Relaxed structures from a DFT study of a free-standing 0.6 nm diameter [111] nanowire of Mo3Al (Pm-3n); 16 atoms per repeat

They can include metastable forms, forms that only their symmetry keeps from distorting, and reference structures, such as a clean host or a free molecule. Many lattices were held, and may come from another functional.

A wire (4 Al and 12 Mo atoms), relaxed in PBEsol:
16
Lattice="8.5738 0 0 0 16.8 0 0 -8.4 14.5492" pbc="T F F"
Mo 3.261 3.433 4.948
Al 1.279 5.067 5.343
Al 5.645 4.839 5.393
Mo 5.001 2.551 6.322
Mo 7.941 3.219 6.301
Mo 7.569 6.086 6.503
Mo 2.061 2.867 6.911
Mo 3.477 5.003 7.113
Mo 5.093 6.754 7.416
Mo 6.742 1.802 7.773
Mo 0.714 5.194 7.848
Mo 6.526 4.462 8.051
Al 4.358 2.89 8.768
Al 0.15 2.961 8.991
Mo 2.434 4.474 9.294
Mo 4.91 5.599 9.416

A wire (4 Al and 12 Mo atoms), relaxed in r2SCAN:
16
Lattice="8.5738 0 0 0 16.8 0 0 -8.4 14.5492" pbc="T F F"
Mo 3.256 3.429 4.919
Al 5.641 4.832 5.396
Al 1.284 5.063 5.355
Mo 5.001 2.53 6.311
Mo 7.941 3.183 6.291
Mo 7.568 6.104 6.486
Mo 2.062 2.84 6.886
Mo 3.479 4.999 7.131
Mo 5.064 6.793 7.435
Mo 6.747 1.774 7.785
Mo 0.714 5.213 7.86
Mo 6.524 4.476 8.038
Al 4.361 2.889 8.761
Al 0.145 2.97 8.982
Mo 2.435 4.469 9.318
Mo 4.939 5.636 9.44

A wire (4 Al and 12 Mo atoms, net moment 0.9 μB), relaxed in r2SCAN:
16
Lattice="8.5738 0 0 0 16.8 0 0 -8.4 14.5492" pbc="T F F"
Mo 3.252 3.44 4.933
Al 5.641 4.838 5.391
Al 1.278 5.061 5.35
Mo 5.001 2.532 6.312
Mo 7.953 3.192 6.282
Mo 7.575 6.088 6.472
Mo 2.05 2.836 6.898
Mo 3.484 5.001 7.126
Mo 5.088 6.792 7.437
Mo 6.75 1.792 7.788
Mo 0.714 5.219 7.863
Mo 6.519 4.472 8.043
Al 4.362 2.888 8.77
Al 0.151 2.964 8.982
Mo 2.428 4.449 9.311
Mo 4.915 5.636 9.438
